Relaxed structures: Im-3m Li(100) on I41md NbAs(001)

5 cells of Li(100) on 5 of NbAs(001), with [021] along [2-10]; the film is strained by −0.6% and −0.6% in the plane and +1.2% along its normal. The learned potential PET-MAD placed the film on the substrate, for up to three pairs of terminations. DFT then relaxed up to 6 Å on each side of the interface, with the rest of the substrate held and the rest of the film rigid, and the same atoms of each slab alone.

The interface (As20Li35Nb20), relaxed in r2SCAN+rVV10:
75
Lattice="3.4535 6.9071 0 -6.9071 3.4535 0 0 0 35.84" pbc="T T F"
As -1.729 1.72 7.119
As -5.183 5.173 7.119
As -1.729 5.173 7.119
As 1.724 5.173 7.119
As -1.729 8.627 7.119
Nb -3.453 3.447 8.043
Nb 0 3.447 8.043
Nb -3.453 6.901 8.043
Nb 0 6.901 8.043
Nb -3.453 10.354 8.043
As 0.001 1.72 10.042
As -3.453 5.173 10.042
As 0.001 5.173 10.042
As -3.453 8.627 10.042
As 0.001 8.627 10.042
Nb -5.179 3.448 11.015
Nb -1.725 3.448 11.015
Nb -5.179 6.902 11.015
Nb -1.725 6.902 11.015
Nb 1.728 6.902 11.015
As -3.451 3.448 12.972
As 0 3.446 12.973
As -3.451 6.899 12.972
As 0.002 6.9 12.971
As -3.454 10.355 12.972
Nb -1.726 1.724 13.942
Nb -5.18 5.174 13.939
Nb -1.724 5.168 13.941
Nb 1.727 5.173 13.935
Nb -1.724 8.628 13.935
As -5.174 3.445 15.919
As -5.178 6.902 15.925
As -1.723 6.9 15.916
As 1.723 6.899 15.924
As -1.729 3.448 15.953
Nb 0 1.714 16.764
Nb -3.453 5.179 16.779
Nb 0.002 5.174 16.782
Nb -3.453 8.626 16.773
Nb 0.001 8.627 16.782
Li 1.654 3.404 18.444
Li -5.17 3.47 18.413
Li -1.691 6.866 18.4
Li 1.717 6.962 18.447
Li -1.692 3.425 18.584
Li -3.469 8.504 19.625
Li -3.449 5.348 19.756
Li 0.186 5.33 19.825
Li -0.298 8.658 19.808
Li 0.095 1.437 19.883
Li 0.841 3.401 21.904
Li -1.559 6.385 21.912
Li -2.05 1.213 21.984
Li -4.35 3.923 21.983
Li -3.531 9.028 22.192
Li 0.287 0.993 23.731
Li -1.785 3.756 23.731
Li 0.978 5.828 23.731
Li -3.857 6.519 23.731
Li -1.094 8.591 23.731
Li -2.133 1.341 25.434
Li 0.63 3.413 25.434
Li -4.205 4.104 25.434
Li -1.442 6.176 25.434
Li -3.514 8.939 25.434
Li 0.284 1.001 27.135
Li -1.788 3.764 27.135
Li 0.974 5.836 27.135
Li -3.861 6.527 27.135
Li -1.098 8.599 27.135
Li -2.138 1.348 29.003
Li 0.625 3.42 29.003
Li -4.21 4.111 29.003
Li -1.447 6.183 29.003
Li -3.519 8.946 29.003

The strained slab of Im-3m Li(100) alone (Li35), relaxed in r2SCAN+rVV10:
35
Lattice="3.4535 6.9071 0 -6.9071 3.4535 0 0 0 24" pbc="T T F"
Li -2.136 1.328 6.477
Li 0.627 3.4 6.477
Li -4.208 4.091 6.477
Li -1.445 6.163 6.477
Li -3.517 8.925 6.477
Li 0.282 0.981 8.474
Li -1.79 3.743 8.474
Li 0.973 5.816 8.474
Li -3.862 6.506 8.474
Li -1.099 8.579 8.474
Li -2.134 1.324 10.322
Li 0.628 3.396 10.322
Li -4.206 4.087 10.322
Li -1.444 6.159 10.322
Li -3.516 8.922 10.322
Li 0.284 0.978 12.001
Li -1.788 3.74 12.001
Li 0.975 5.812 12.001
Li -3.86 6.503 12.001
Li -1.097 8.575 12.001
Li -2.136 1.326 13.704
Li 0.627 3.398 13.704
Li -4.208 4.088 13.704
Li -1.445 6.161 13.704
Li -3.517 8.923 13.704
Li 0.281 0.986 15.404
Li -1.791 3.748 15.404
Li 0.972 5.82 15.404
Li -3.863 6.511 15.404
Li -1.101 8.583 15.404
Li -2.14 1.333 17.273
Li 0.622 3.405 17.273
Li -4.213 4.095 17.273
Li -1.45 6.167 17.273
Li -3.522 8.93 17.273
